Relaxed surfaces of BaCr2As2 (I4/mmm)

Miller indices refer to the conventional cell with roughly a = 4.0 Å, c = 13.6 Å. A slab's termination, or an adsorbate's site, needn't be the most stable one. Unless it was free, the lattice is the bulk crystal's, which may come from another functional.

A (001) slab (8 As, 4 Ba and 8 Cr atoms), relaxed in r2SCAN:
20
Lattice="5.907 0 0 0 5.907 0 0 0 28.7577" pbc="T T F"
Ba 2.953 0 8.356
As 0 0 9.669
As 2.953 2.953 9.669
Cr 1.421 1.532 11.129
Cr 4.486 1.532 11.129
Cr 1.421 4.375 11.129
Cr 4.486 4.375 11.129
As 2.953 0 12.44
As 0 2.953 12.674
Ba 0 0 14.379
Ba 2.953 2.953 14.379
As 2.953 0 16.083
As 0 2.953 16.318
Cr 1.532 1.421 17.629
Cr 4.375 1.421 17.629
Cr 1.532 4.486 17.629
Cr 4.375 4.486 17.629
As 0 0 19.089
As 2.953 2.953 19.089
Ba 0 2.953 20.401

A (001) slab (4 As, 2 Ba and 4 Cr atoms), relaxed in r2SCAN with the first 4 atoms held:
10
Lattice="4.1769 0 0 0 4.1769 0 0 0 26.9378" pbc="T T F"
Cr 2.088 0 11.139
Cr 0 2.088 11.139
As 2.088 2.088 12.559
Ba 0 0 14.379
Ba 2.088 2.088 8.252
As 0 0 9.612
As 2.088 2.088 16.255
Cr 2.088 0 17.617
Cr 0 2.088 17.617
As 0 0 18.874

A (105) slab (20 As, 10 Ba and 20 Cr atoms), relaxed in r2SCAN:
50
Lattice="4.1769 0 0 0 24.5776 0 0 0 26.8106" pbc="T T F"
Ba 2.088 2.011 8.124
As 0 4.364 8.401
As 2.088 16.755 8.45
Cr 2.088 19.196 8.515
Cr 0 6.825 8.745
Cr 0 17.486 9.539
As 0 20.042 9.483
Cr 2.088 5.16 9.655
As 2.088 7.739 9.701
Ba 0 10.416 10.223
As 0 0.682 10.299
Ba 2.088 22.608 10.33
As 2.088 13.003 10.518
Cr 2.088 15.502 10.538
Cr 0 3.233 10.731
Cr 2.088 1.511 11.657
Cr 0 13.753 11.699
As 0 16.277 11.713
As 2.088 4.062 11.928
Ba 2.088 19.104 12.251
Ba 0 6.805 12.376
Cr 0 24.434 12.741
As 2.088 9.548 12.766
As 0 21.873 12.805
Cr 2.088 12.061 12.87
Cr 0 10.341 13.941
As 2.088 0.529 14.006
As 0 12.855 14.044
Cr 2.088 22.547 14.069
Ba 2.088 15.598 14.435
Ba 0 3.299 14.56
As 0 18.341 14.883
As 2.088 6.126 15.098
Cr 2.088 8.65 15.111
Cr 0 20.891 15.153
Cr 2.088 19.17 16.079
Cr 0 6.901 16.272
As 0 9.399 16.293
As 2.088 21.721 16.511
Ba 0 24.372 16.48
Ba 2.088 11.986 16.587
As 0 14.663 17.109
Cr 0 17.242 17.156
As 2.088 2.36 17.327
Cr 2.088 4.917 17.271
Cr 2.088 15.577 18.065
Cr 0 3.207 18.295
As 0 5.647 18.361
As 2.088 18.039 18.409
Ba 0 20.392 18.687
